Relaxed structures from a DFT study of Hg on Hf's site in HfO2 (P21/c)

They can include metastable forms and reference structures, such as a clean host or a free molecule. Learned potentials proposed many of the starting structures, and made any amorphous part.

A periodic cell (Hf47HgO96, charge +2), relaxed in HSE06:
144
Lattice="-4.2489 10.3633 -5.2169 4.2489 10.3633 5.2169 11.0918 -5.1816 -5.2374" pbc="T T T"
O 6.147 6.621 -7.838
O 6.551 3.733 -7.673
O 6.637 9.125 -7.747
O 8.48 11.248 -7.054
O 8.471 0.849 -7.038
O 3.375 6.057 -7.033
Hf 5.146 4.984 -6.782
Hf 5.041 10.197 -6.756
Hf 7.16 7.7 -6.364
Hf 7.286 2.362 -6.326
Hf 2.213 7.557 -6.326
O 9.055 3.409 -6.072
O 8.373 6.006 -6.072
O 9.01 8.624 -6.06
O 9.059 -1.76 -6.034
O 3.9 3.476 -6.017
O 3.926 8.649 -6.021
O -1.254 8.699 -5.958
O 10.917 -3.976 -5.378
O 10.872 11.608 -5.358
O 5.722 1.234 -5.341
O 10.859 1.25 -5.347
O 10.906 6.438 -5.339
O 0.615 6.468 -5.332
O 5.78 6.462 -5.251
O 0.595 11.638 -5.301
O 5.728 11.617 -5.339
O 6.207 3.9 -5.103
O 1.1 9.117 -5.11
O 6.226 9.093 -5.116
O 8.294 6.578 -4.744
O 8.039 1.706 -4.423
O 2.928 6.904 -4.418
O 8.047 12.046 -4.432
O 2.926 12.082 -4.427
Hg -3.072 10.527 -4.305
Hf 4.625 2.796 -4.155
Hf 9.863 8.024 -4.169
Hf 9.76 -2.369 -4.097
Hf 9.741 2.786 -4.147
Hf -0.438 7.962 -4.149
Hf 4.628 7.976 -4.117
O -2.288 12.297 -4.132
Hf 9.736 13.149 -4.077
Hf -0.391 13.2 -4.082
Hf 4.655 13.176 -4.14
Hf 6.847 0.218 -3.712
Hf 11.99 0.236 -3.725
Hf 6.804 5.308 -3.685
Hf 1.767 5.397 -3.707
Hf 11.991 5.406 -3.711
Hf 1.754 10.582 -3.695
Hf 6.869 10.574 -3.692
Hf 12.007 10.585 -3.712
Hf 6.878 15.76 -3.702
O 8.57 -0.876 -3.419
O 3.468 4.295 -3.388
O 8.558 4.262 -3.409
O 8.533 9.348 -3.416
O 3.458 9.494 -3.415
O -1.623 9.615 -3.359
O 3.475 14.656 -3.396
O 8.574 14.672 -3.419
O 10.434 6.529 -2.758
O 10.405 11.62 -2.753
O 5.286 1.341 -2.714
O 10.412 1.359 -2.733
O 0.202 6.509 -2.726
O 5.287 6.494 -2.701
O 0.165 11.698 -2.682
O 5.309 11.69 -2.733
O 5.311 16.88 -2.73
O 5.784 -1.329 -2.504
O 0.688 3.861 -2.506
O 5.79 3.862 -2.497
O 10.899 3.868 -2.514
O 0.613 9.025 -2.497
O 5.77 9.019 -2.508
O 10.917 9.019 -2.527
O 0.688 14.213 -2.493
O 5.791 14.203 -2.511
O 7.695 6.188 -1.986
O 7.597 0.894 -1.822
O 2.495 6.037 -1.799
O 12.74 6.047 -1.833
O 2.495 11.227 -1.812
O 7.636 11.232 -1.842
O 2.54 16.434 -1.825
O 2.473 0.882 -1.725
Hf 9.337 4.975 -1.556
Hf 4.22 -0.208 -1.518
Hf -0.911 4.969 -1.52
Hf 4.209 4.977 -1.513
Hf 9.339 10.124 -1.541
Hf 4.223 10.152 -1.526
Hf -0.913 15.342 -1.534
Hf 4.249 15.326 -1.534
Hf -0.839 10.126 -1.418
Hf 6.432 2.385 -1.08
Hf 11.545 2.382 -1.096
Hf 1.335 2.481 -1.131
Hf 1.334 7.542 -1.09
Hf 6.451 7.566 -1.103
Hf 11.566 7.555 -1.092
Hf 1.365 12.742 -1.089
Hf 6.458 12.739 -1.098
Hf 1.34 17.876 -1.107
O 3.056 3.442 -0.766
O 13.277 3.446 -0.802
O 8.123 3.518 -0.796
O 3.044 8.639 -0.819
O 8.134 8.682 -0.768
O 3.055 13.837 -0.805
O 4.886 6.447 -0.116
O 9.997 6.439 -0.135
O 4.875 11.624 -0.121
O 0.242 3.914 0.11
O 5.363 3.939 0.114
O 10.464 3.918 0.094
O 0.241 9.115 0.108
O 5.356 9.114 0.111
O 10.476 9.094 0.092
O 0.246 14.285 0.112
O 5.365 14.302 0.102
O 0.208 19.365 0.108
O 7.221 6.856 0.744
O 2.073 6.915 0.79
O 12.322 6.887 0.783
O 2.086 12.088 0.804
O 7.175 12.063 0.803
O 2.081 17.281 0.813
Hf 3.805 7.97 1.062
Hf 8.903 7.991 1.078
Hf 3.798 13.168 1.072
Hf 6.033 5.401 1.516
Hf 5.996 10.574 1.536
O 2.642 4.354 1.781
O 2.607 9.477 1.788
O 7.698 9.468 1.85
O 2.628 14.675 1.807
O 4.459 6.504 2.486
O 4.443 11.712 2.493
O 4.913 9.014 2.722
Hf 3.306 10.096 3.63

A periodic cell (Hf47HgO96, charge -4), relaxed in HSE06:
144
Lattice="-4.2489 10.3633 -5.2169 4.2489 10.3633 5.2169 11.0918 -5.1816 -5.2374" pbc="T T T"
O 5.975 6.62 -7.822
O 6.716 9.062 -7.752
O 6.526 3.731 -7.68
O 8.491 11.272 -7.051
O 8.39 0.737 -7.024
O 3.311 6.024 -6.998
O 8.553 6.129 -7.026
Hf 5.137 4.973 -6.783
Hf 5.102 10.119 -6.778
Hf 7.634 2.558 -6.425
Hf 7.312 7.484 -6.392
Hf 2.164 7.554 -6.29
O -1.126 8.462 -6.172
O 9.004 -1.726 -6.044
O 3.884 3.47 -6.026
O 3.892 8.65 -6.031
O 9.015 8.669 -6.033
O 10.755 -3.817 -5.502
O 8.756 4.006 -5.472
O 5.774 1.28 -5.358
O 10.814 1.299 -5.356
O 0.625 11.631 -5.35
O 10.837 11.575 -5.391
O 0.615 6.412 -5.295
O 5.756 6.433 -5.305
O 10.87 6.41 -5.326
O 5.734 11.62 -5.337
O 6.183 3.947 -5.095
O 1.084 9.089 -5.105
O 6.213 9.114 -5.13
O 8.138 1.713 -4.496
O 2.939 6.908 -4.415
O 8.063 6.867 -4.42
O 2.932 12.049 -4.421
O 8.058 12.078 -4.428
Hf 4.696 2.796 -4.18
Hf 4.678 7.975 -4.162
Hf 9.749 7.962 -4.152
Hg -2.156 10.218 -4.184
Hf -0.49 13.214 -4.151
Hf 9.846 -2.468 -4.142
Hf -0.551 7.922 -4.055
Hf 4.637 13.152 -4.113
Hf 9.809 13.213 -4.139
Hf 9.766 2.874 -4.046
Hf 6.927 0.252 -3.755
Hf 11.971 0.239 -3.73
Hf 1.781 5.383 -3.696
Hf 6.918 5.356 -3.708
Hf 11.983 5.402 -3.707
Hf 11.954 10.542 -3.737
Hf 1.711 10.558 -3.696
Hf 6.893 10.572 -3.717
Hf 6.876 15.774 -3.665
O 8.622 -0.885 -3.434
O 3.505 4.324 -3.439
O 3.477 9.485 -3.428
O 8.579 9.465 -3.42
O 3.47 14.669 -3.404
O 8.548 14.667 -3.421
O 8.491 4.165 -3.119
O 10.396 11.616 -2.843
O 5.334 1.318 -2.74
O 10.43 1.343 -2.71
O 0.24 6.469 -2.713
O 5.35 6.507 -2.741
O 10.389 6.484 -2.724
O 0.203 11.739 -2.731
O 5.321 11.675 -2.732
O 5.269 16.887 -2.704
O 5.802 -1.332 -2.507
O 0.669 3.844 -2.506
O 5.79 3.831 -2.495
O 10.901 3.868 -2.47
O 5.792 9.018 -2.519
O 10.888 8.981 -2.524
O 0.688 9.068 -2.52
O 0.665 14.228 -2.492
O 5.758 14.196 -2.486
O -1.708 8.239 -2.283
O 7.665 0.913 -1.855
O 2.48 0.841 -1.773
O 2.527 6.075 -1.812
O 7.634 6.081 -1.778
O 12.711 6.057 -1.841
O 2.509 11.236 -1.82
O 7.63 11.231 -1.82
O 2.46 16.336 -1.809
Hf 4.244 4.979 -1.552
Hf 4.216 10.147 -1.558
Hf 4.205 -0.255 -1.509
Hf -0.926 4.96 -1.515
Hf -1.028 10.082 -1.511
Hf 9.398 10.206 -1.542
Hf -0.91 15.326 -1.527
Hf 4.2 15.324 -1.513
Hf 9.327 4.963 -1.446
Hf 1.313 2.4 -1.074
Hf 6.442 2.364 -1.091
Hf 11.567 2.377 -1.067
Hf 1.289 7.569 -1.104
Hf 6.47 7.576 -1.095
Hf 11.568 7.555 -1.086
Hf 1.298 12.715 -1.098
Hf 6.462 12.741 -1.091
Hf 1.299 17.916 -1.136
O 3.096 3.474 -0.881
O 13.198 3.532 -0.793
O 3.029 8.66 -0.819
O 8.175 8.677 -0.799
O 3.042 13.797 -0.814
O 8.12 3.484 -0.701
O 4.888 6.462 -0.134
O 9.984 6.467 -0.08
O 4.881 11.616 -0.142
O 0.187 19.363 -0.037
O 5.371 3.948 0.103
O 10.445 3.929 0.142
O 0.221 3.998 0.082
O 0.221 9.069 0.131
O 5.354 9.121 0.079
O 10.486 9.124 0.1
O 0.243 14.245 0.112
O 5.351 14.275 0.113
O 2.041 17.203 0.738
O 1.96 2.082 0.822
O 2.054 6.932 0.778
O 7.185 6.928 0.819
O 12.293 6.899 0.8
O 2.081 12.062 0.792
O 7.185 12.09 0.801
Hf 3.78 8.006 1.056
Hf 8.915 8.019 1.087
Hf 3.79 13.161 1.077
Hf 6.008 5.4 1.515
Hf 6.007 10.584 1.503
O 2.666 4.441 1.761
O 2.601 9.483 1.81
O 7.742 9.53 1.787
O 2.618 14.659 1.793
O 4.454 11.684 2.435
O 4.447 6.548 2.463
O 4.939 9.044 2.655
Hf 3.379 10.163 3.715

A periodic cell (Hf47HgO96, charge -3, net moment 1 μB), relaxed in HSE06:
144
Lattice="-4.2489 10.3633 -5.2169 4.2489 10.3633 5.2169 11.0918 -5.1816 -5.2374" pbc="T T T"
Hf 7.745 5.392 -8.926
O 6.159 6.512 -7.963
O 6.643 3.841 -7.738
O 6.617 9.019 -7.73
O 8.472 0.878 -7.009
O 3.352 6.023 -7.017
O 8.46 6.039 -7.034
O 8.457 11.23 -7.039
Hf 5.082 4.959 -6.766
Hf 5.085 10.15 -6.755
Hf 7.327 2.401 -6.317
Hf 2.196 7.564 -6.306
Hf 7.3 7.552 -6.321
O 9.027 -1.744 -6.065
O 3.945 3.426 -6.064
O 3.936 8.605 -6.079
O 9.042 3.48 -6.032
O 8.983 8.624 -6.041
O -1.195 8.657 -6.027
O 10.815 -3.91 -5.356
O 5.764 1.26 -5.357
O 10.839 1.254 -5.354
O 5.722 6.418 -5.358
O 0.651 11.638 -5.41
O 10.84 11.714 -5.386
O 0.624 6.448 -5.327
O 5.733 11.621 -5.338
O 6.235 3.933 -5.129
O 10.592 6.272 -5.138
O 1.11 9.102 -5.113
O 6.215 9.118 -5.128
O 11.1 9.312 -5.011
O 8.048 1.757 -4.413
O 2.944 6.903 -4.424
O 7.966 6.958 -4.389
O -2.217 12.07 -4.447
O 2.932 12.098 -4.415
O 8.04 12.09 -4.421
Hf 9.764 -2.377 -4.154
Hf 4.664 2.802 -4.163
Hf 9.785 2.832 -4.163
Hf 4.68 7.971 -4.155
Hf 9.771 7.977 -4.151
Hf -0.471 13.161 -4.153
Hf 9.77 13.169 -4.169
Hf -0.47 7.995 -4.124
Hf 4.641 13.175 -4.132
Hf 6.884 0.226 -3.719
Hf 11.966 0.207 -3.716
Hf 1.776 5.391 -3.7
Hf 6.879 5.399 -3.705
Hf 11.956 5.423 -3.699
Hf 1.769 10.575 -3.681
Hf 6.871 10.576 -3.689
Hf 11.966 10.61 -3.711
Hf 6.873 15.765 -3.706
O 8.608 -0.834 -3.46
O 3.541 9.476 -3.506
O 8.603 14.704 -3.459
O 3.518 4.315 -3.425
O 8.597 4.33 -3.421
O -1.696 9.432 -3.395
O 8.563 9.491 -3.398
O 3.496 14.709 -3.445
O 0.028 11.528 -2.949
O 5.323 1.339 -2.764
O 10.403 1.341 -2.734
O 0.192 6.497 -2.723
O 5.307 6.506 -2.728
O 5.301 11.704 -2.72
O 10.411 11.71 -2.743
O 0.509 14.411 -2.742
O 5.334 16.917 -2.725
O 10.397 6.543 -2.645
O 5.804 -1.317 -2.5
O 0.66 3.84 -2.501
O 5.81 3.837 -2.535
O 10.886 3.84 -2.513
O 0.665 8.977 -2.512
O 5.819 9.006 -2.515
O 10.898 9.035 -2.47
O 5.811 14.222 -2.527
O 7.613 0.85 -1.814
O 2.531 0.89 -1.818
O 2.505 6.015 -1.8
O 7.602 6.03 -1.788
O 2.494 10.957 -1.831
O 7.606 11.238 -1.806
O 2.488 16.395 -1.805
O 12.648 5.95 -1.694
Hf 4.216 10.126 -1.551
Hf 4.235 -0.206 -1.53
Hf -0.9 4.968 -1.536
Hf 4.238 4.952 -1.538
Hf 9.341 4.974 -1.525
Hf 9.329 10.149 -1.543
Hf -0.841 10.207 -1.513
Hf -0.92 15.313 -1.529
Hf 4.252 15.355 -1.533
Hg 1.354 12.842 -1.158
Hf 1.314 2.366 -1.094
Hf 6.447 2.38 -1.112
Hf 11.544 2.375 -1.1
Hf 1.334 7.546 -1.091
Hf 6.443 7.559 -1.081
Hf 11.543 7.554 -1.088
Hf 6.412 12.757 -1.072
Hf 1.324 17.93 -1.108
O 8.183 3.441 -0.822
O 13.272 3.433 -0.833
O 3.036 3.465 -0.812
O 3.107 8.538 -0.84
O 8.168 8.638 -0.813
O 3.373 13.812 -0.772
O 4.888 6.413 -0.117
O 9.971 6.433 -0.088
O 4.891 11.59 -0.092
O 5.39 3.909 0.032
O 0.22 3.929 0.097
O 10.474 3.928 0.097
O 0.309 9.064 0.104
O 5.371 9.085 0.121
O 10.464 9.114 0.113
O 5.551 14.312 0.138
O 0.23 19.504 0.099
O 2.075 6.871 0.807
O 7.183 6.944 0.811
O 12.267 6.954 0.837
O 7.209 12.074 0.792
O 2.06 17.278 0.789
Hf 3.782 7.993 1.086
Hf 8.903 7.998 1.083
O 2.091 12.091 1.145
Hf 3.748 13.162 1.098
Hf 5.989 5.389 1.503
Hf 6.008 10.579 1.521
O 2.459 4.212 1.827
O 2.607 9.475 1.81
O 7.743 9.508 1.797
O 2.611 14.731 1.786
O 4.437 6.584 2.495
O 4.474 11.681 2.524
O 4.94 9.058 2.72
Hf 3.335 10.153 3.693

A periodic cell (Hf47HgO96, charge -2), relaxed in HSE06:
144
Lattice="-4.2489 10.3633 -5.2169 4.2489 10.3633 5.2169 11.0918 -5.1816 -5.2374" pbc="T T T"
Hf 7.741 5.393 -8.924
O 6.16 6.514 -7.957
O 6.644 3.842 -7.733
O 6.633 9.023 -7.731
O 8.474 0.875 -7.019
O 3.357 6.033 -7.021
O 8.461 6.039 -7.034
O 8.459 11.233 -7.04
Hf 5.083 4.963 -6.759
Hf 5.085 10.15 -6.755
Hf 7.32 2.391 -6.316
Hf 2.195 7.563 -6.308
Hf 7.303 7.553 -6.318
O 9.025 -1.736 -6.052
O 3.933 3.438 -6.05
O 3.926 8.62 -6.06
O 9.034 3.475 -6.032
O 8.997 8.633 -6.047
O -1.201 8.652 -6.023
O 5.753 1.258 -5.351
O 10.843 1.256 -5.351
O 0.64 11.629 -5.379
O 10.84 11.681 -5.371
O 10.828 -3.917 -5.35
O 0.627 6.445 -5.329
O 5.728 6.426 -5.349
O 5.733 11.621 -5.339
O 10.694 6.349 -5.227
O 6.228 3.931 -5.121
O 1.107 9.102 -5.113
O 6.216 9.114 -5.124
O 11.199 9.237 -5.068
O 8.046 1.744 -4.416
O 2.941 6.902 -4.423
O 8 6.938 -4.405
O -2.205 12.078 -4.431
O 2.93 12.097 -4.415
O 8.04 12.091 -4.422
Hf 9.765 -2.377 -4.151
Hf 4.66 2.803 -4.153
Hf 9.777 2.824 -4.157
Hf 9.781 7.978 -4.16
Hf 9.767 13.169 -4.16
Hf -0.468 7.992 -4.126
Hf 4.669 7.979 -4.148
Hf -0.47 13.163 -4.141
Hf 4.645 13.175 -4.134
Hf 6.878 0.222 -3.714
Hf 11.972 0.214 -3.716
Hf 1.77 5.392 -3.7
Hf 6.877 5.401 -3.705
Hf 11.975 5.421 -3.712
Hf 1.764 10.577 -3.689
Hf 6.873 10.575 -3.695
Hf 11.972 10.594 -3.716
Hf 6.873 15.765 -3.705
O 3.515 9.48 -3.472
O 8.6 -0.848 -3.445
O 3.503 4.314 -3.423
O 8.595 4.326 -3.425
O -1.673 9.458 -3.404
O 8.582 9.498 -3.417
O 3.487 14.694 -3.431
O 8.598 14.694 -3.444
O 0.079 11.593 -2.862
O 5.316 1.338 -2.749
O 10.404 1.338 -2.736
O 0.192 6.503 -2.723
O 5.305 6.51 -2.726
O 10.407 6.531 -2.684
O 5.305 11.703 -2.724
O 10.415 11.703 -2.742
O 5.328 16.909 -2.731
O 0.574 14.323 -2.627
O 5.797 -1.321 -2.502
O 0.666 3.843 -2.497
O 5.8 3.841 -2.518
O 10.888 3.84 -2.512
O 0.665 8.994 -2.509
O 5.807 9.015 -2.512
O 10.9 9.031 -2.49
O 5.801 14.218 -2.516
O 2.519 0.88 -1.813
O 7.612 0.858 -1.812
O 2.502 6.027 -1.802
O 7.607 6.039 -1.801
O 2.494 11.043 -1.829
O 7.611 11.233 -1.809
O 2.498 16.414 -1.813
O 12.679 5.986 -1.742
Hf 4.228 -0.211 -1.529
Hf -0.9 4.968 -1.529
Hf 4.228 4.956 -1.532
Hf 9.339 4.972 -1.531
Hf 4.211 10.137 -1.543
Hf 9.332 10.147 -1.544
Hf -0.857 10.19 -1.516
Hf -0.911 15.324 -1.526
Hf 4.244 15.348 -1.528
Hf 1.318 2.368 -1.09
Hf 6.443 2.378 -1.101
Hf 11.546 2.376 -1.1
Hf 1.33 7.551 -1.09
Hf 6.44 7.557 -1.084
Hf 11.547 7.553 -1.095
Hf 6.425 12.749 -1.08
Hg 1.364 12.809 -1.148
Hf 1.324 17.925 -1.099
O 13.27 3.444 -0.825
O 3.039 3.459 -0.815
O 8.171 3.451 -0.818
O 3.086 8.572 -0.829
O 8.163 8.639 -0.815
O 3.251 13.856 -0.762
O 4.882 6.419 -0.114
O 9.978 6.436 -0.106
O 4.885 11.603 -0.104
O 0.228 3.928 0.106
O 5.367 3.915 0.07
O 10.47 3.929 0.1
O 0.282 9.082 0.107
O 5.364 9.093 0.118
O 10.465 9.111 0.106
O 5.479 14.299 0.13
O 0.233 19.49 0.107
O 2.068 6.888 0.805
O 7.184 6.92 0.803
O 12.277 6.934 0.819
O 7.2 12.075 0.795
O 2.063 17.27 0.794
O 2.098 12.079 1.024
Hf 3.783 7.989 1.084
Hf 8.9 7.994 1.078
Hf 3.768 13.171 1.095
Hf 5.992 5.387 1.517
Hf 6.006 10.578 1.52
O 2.532 4.271 1.806
O 2.61 9.477 1.811
O 7.734 9.5 1.798
O 2.609 14.71 1.805
O 4.434 6.55 2.492
O 4.463 11.685 2.517
O 4.933 9.041 2.72
Hf 3.342 10.149 3.694

A periodic cell (Hf47HgO96, charge +1, net moment 1 μB), relaxed in HSE06:
144
Lattice="-4.2489 10.3633 -5.2169 4.2489 10.3633 5.2169 11.0918 -5.1816 -5.2374" pbc="T T T"
O 6.157 6.61 -7.837
O 6.641 9.113 -7.754
O 6.566 3.741 -7.691
O 8.476 0.86 -7.046
O 3.376 6.054 -7.031
O 8.471 11.241 -7.047
Hf 5.141 4.977 -6.785
Hf 5.039 10.187 -6.767
Hf 7.164 7.697 -6.364
Hf 7.291 2.361 -6.331
Hf 2.206 7.551 -6.321
O 8.382 6.004 -6.078
O 9.014 8.617 -6.069
O 9.029 -1.729 -6.032
O 9.051 3.412 -6.046
O 3.904 3.47 -6.028
O 3.925 8.642 -6.022
O -1.244 8.691 -5.96
O 10.82 -3.909 -5.406
O 5.725 1.235 -5.35
O 10.865 11.583 -5.358
O 10.86 1.261 -5.347
O 10.916 6.438 -5.338
O 0.624 6.453 -5.333
O 5.779 6.459 -5.255
O 0.605 11.633 -5.31
O 5.717 11.61 -5.338
O 6.206 3.901 -5.112
O 1.103 9.112 -5.103
O 6.228 9.089 -5.121
O 8.296 6.574 -4.748
O 8.036 1.702 -4.424
O 2.927 6.904 -4.413
O 8.044 12.043 -4.441
O 2.926 12.084 -4.428
O -2.256 12.337 -4.264
Hf 4.626 2.794 -4.159
Hf 9.868 8.018 -4.174
Hf 9.775 -2.386 -4.125
Hf 9.741 2.786 -4.144
Hf -0.445 7.978 -4.127
Hf 4.626 7.977 -4.12
Hg -3.152 10.496 -4.12
Hf -0.42 13.199 -4.101
Hf 4.649 13.177 -4.14
Hf 9.74 13.155 -4.117
Hf 6.852 0.212 -3.713
Hf 11.993 0.238 -3.728
Hf 6.803 5.308 -3.688
Hf 1.761 5.39 -3.703
Hf 12.003 5.406 -3.704
Hf 1.752 10.583 -3.694
Hf 6.869 10.575 -3.7
Hf 12.008 10.588 -3.716
Hf 6.878 15.759 -3.705
O 8.57 -0.879 -3.421
O 3.479 4.306 -3.407
O 8.548 4.259 -3.406
O 8.534 9.348 -3.426
O 3.471 9.504 -3.422
O 3.471 14.658 -3.397
O 8.577 14.673 -3.422
O -1.545 9.544 -3.286
O 10.426 6.529 -2.761
O 10.404 11.628 -2.76
O 5.29 1.341 -2.721
O 10.407 1.351 -2.735
O 0.202 6.513 -2.722
O 5.291 6.498 -2.705
O 0.166 11.699 -2.688
O 5.313 11.693 -2.734
O 5.312 16.879 -2.732
O 5.784 -1.333 -2.5
O 0.686 3.853 -2.495
O 5.793 3.861 -2.504
O 10.883 3.865 -2.517
O 0.697 9.025 -2.469
O 5.774 9.019 -2.513
O 10.913 9.021 -2.529
O 0.686 14.215 -2.491
O 5.788 14.206 -2.509
O 7.692 6.187 -1.989
O 2.487 0.877 -1.758
O 7.597 0.89 -1.821
O 2.5 6.038 -1.802
O 12.727 6.051 -1.831
O 2.506 11.237 -1.816
O 7.635 11.229 -1.848
O 2.534 16.434 -1.824
Hf 9.333 4.975 -1.558
Hf 4.214 -0.214 -1.516
Hf -0.901 4.967 -1.517
Hf 4.211 4.973 -1.515
Hf 9.339 10.126 -1.548
Hf 4.226 10.154 -1.53
Hf -0.912 15.342 -1.538
Hf 4.239 15.33 -1.53
Hf -0.815 10.101 -1.421
Hf 1.33 2.428 -1.094
Hf 6.427 2.383 -1.081
Hf 11.534 2.378 -1.1
Hf 1.347 7.541 -1.084
Hf 6.448 7.566 -1.103
Hf 11.565 7.555 -1.093
Hf 1.363 12.743 -1.092
Hf 6.455 12.74 -1.102
Hf 1.325 17.9 -1.099
O 3.065 3.45 -0.799
O 8.121 3.516 -0.798
O 13.216 3.47 -0.815
O 3.059 8.641 -0.816
O 8.135 8.678 -0.777
O 3.058 13.837 -0.801
O 4.884 6.448 -0.115
O 9.992 6.437 -0.137
O 4.878 11.623 -0.125
O 0.143 19.336 0.023
O 0.231 3.941 0.107
O 5.367 3.941 0.107
O 10.453 3.918 0.097
O 0.25 9.107 0.121
O 5.367 9.113 0.101
O 10.466 9.096 0.092
O 0.252 14.276 0.114
O 5.37 14.292 0.105
O 7.22 6.853 0.741
O 2.075 6.926 0.8
O 12.306 6.897 0.788
O 2.093 12.087 0.804
O 7.183 12.062 0.789
O 2.073 17.288 0.812
Hf 3.808 7.984 1.07
Hf 8.902 7.988 1.076
Hf 3.804 13.167 1.082
Hf 6.024 5.401 1.521
Hf 6 10.573 1.531
O 2.658 4.391 1.772
O 2.613 9.484 1.795
O 7.705 9.464 1.841
O 2.629 14.676 1.806
O 4.456 6.517 2.492
O 4.449 11.701 2.485
O 4.925 9.023 2.701
Hf 3.325 10.112 3.663

A periodic cell (Hf47HgO96), relaxed in HSE06:
144
Lattice="-4.2489 10.3633 -5.2169 4.2489 10.3633 5.2169 11.0918 -5.1816 -5.2374" pbc="T T T"
Hg 7.784 5.307 -8.961
O 6.137 6.607 -7.829
O 6.644 9.1 -7.762
O 6.546 3.733 -7.671
O 8.484 0.873 -7.059
O 3.364 6.048 -7.026
O 8.469 11.243 -7.046
Hf 5.1 4.965 -6.758
Hf 5.036 10.18 -6.78
Hf 7.163 7.703 -6.357
Hf 7.295 2.345 -6.324
Hf 2.194 7.552 -6.316
O 8.382 6.008 -6.077
O 9.01 8.617 -6.07
O 8.985 -1.68 -6.029
O 9.039 3.421 -6.033
O 3.894 3.463 -6.03
O 3.925 8.634 -6.024
O -1.219 8.666 -5.982
O 10.738 -3.825 -5.473
O 5.725 1.231 -5.355
O 10.859 1.269 -5.35
O 10.857 11.582 -5.357
O 0.638 6.43 -5.339
O 10.922 6.44 -5.344
O 5.772 6.455 -5.257
O 0.617 11.621 -5.322
O 5.719 11.607 -5.343
O 6.193 3.896 -5.106
O 1.112 9.105 -5.1
O 6.229 9.087 -5.124
O 8.291 6.576 -4.745
O 8.036 1.695 -4.426
O 2.927 6.903 -4.409
O 8.05 12.048 -4.447
O 2.933 12.081 -4.433
O -2.216 12.265 -4.371
Hf 9.786 -2.401 -4.173
Hf 4.623 2.785 -4.153
Hf 9.873 8.013 -4.182
Hf 9.754 13.172 -4.156
Hf 9.743 2.788 -4.147
Hf -0.45 7.988 -4.119
Hf 4.621 7.976 -4.12
Hf -0.479 13.174 -4.133
Hf 4.645 13.178 -4.144
Hf 6.854 0.201 -3.713
Hf 11.988 0.239 -3.731
Hf 6.799 5.305 -3.688
Hf 1.756 5.379 -3.702
Hf 12.012 5.406 -3.703
Hf 1.75 10.582 -3.696
Hf 6.873 10.579 -3.709
Hf 12.007 10.594 -3.722
Hf 6.875 15.759 -3.711
O 8.569 -0.88 -3.423
O 3.487 4.311 -3.423
O 8.539 4.253 -3.406
O 8.535 9.35 -3.437
O 3.482 9.511 -3.43
O 3.465 14.657 -3.403
O 8.578 14.68 -3.419
O -1.47 9.48 -3.259
O 10.415 6.527 -2.769
O 10.405 11.634 -2.766
O 5.294 1.34 -2.727
O 10.403 1.347 -2.739
O 0.203 6.514 -2.723
O 5.293 6.501 -2.708
O 0.173 11.691 -2.694
O 5.318 11.695 -2.743
O 5.31 16.879 -2.738
O 5.786 -1.335 -2.499
O 0.678 3.845 -2.497
O 5.793 3.858 -2.505
O 10.874 3.863 -2.521
O 5.779 9.019 -2.519
O 10.907 9.021 -2.535
O 0.675 14.215 -2.491
O 5.783 14.208 -2.512
O 0.783 9.026 -2.445
O 7.686 6.179 -1.989
O 7.633 11.228 -1.856
O 2.501 0.869 -1.802
O 7.597 0.886 -1.822
O 2.505 6.036 -1.807
O 12.71 6.056 -1.836
O 2.521 11.249 -1.823
O 2.52 16.432 -1.825
Hf 9.331 4.973 -1.562
Hf 9.336 10.125 -1.556
Hf 4.207 -0.22 -1.517
Hf -0.892 4.964 -1.522
Hf 4.211 4.964 -1.512
Hf 4.227 10.151 -1.536
Hf -0.907 15.341 -1.544
Hf 4.223 15.334 -1.533
Hf -0.788 10.075 -1.445
Hf 1.321 2.368 -1.064
Hf 6.422 2.382 -1.078
Hf 11.537 2.382 -1.103
Hf 1.36 7.536 -1.082
Hf 6.441 7.561 -1.103
Hf 11.559 7.556 -1.1
Hf 1.359 12.743 -1.102
Hf 6.443 12.736 -1.11
Hf 1.312 17.935 -1.088
O 3.067 3.456 -0.83
O 8.122 3.513 -0.802
O 13.189 3.5 -0.813
O 3.072 8.64 -0.81
O 8.134 8.671 -0.79
O 3.056 13.838 -0.801
O 4.879 6.443 -0.112
O 9.985 6.434 -0.144
O 4.88 11.618 -0.139
O 0.143 19.363 -0.008
O 5.365 3.935 0.101
O 10.448 3.92 0.097
O 0.227 3.961 0.102
O 0.254 9.098 0.126
O 5.374 9.107 0.092
O 10.454 9.096 0.089
O 0.251 14.277 0.11
O 5.371 14.279 0.104
O 7.215 6.846 0.738
O 2.079 6.925 0.806
O 12.291 6.904 0.786
O 2.095 12.087 0.799
O 7.188 12.056 0.771
O 2.071 17.284 0.805
Hf 3.807 7.995 1.081
Hf 8.897 7.983 1.07
Hf 3.806 13.166 1.086
Hf 6.007 5.394 1.525
Hf 6.005 10.568 1.517
O 2.643 4.386 1.776
O 2.616 9.489 1.804
O 7.716 9.461 1.825
O 2.623 14.671 1.803
O 4.446 6.524 2.496
O 4.457 11.684 2.458
O 4.936 9.031 2.685
Hf 3.353 10.151 3.696
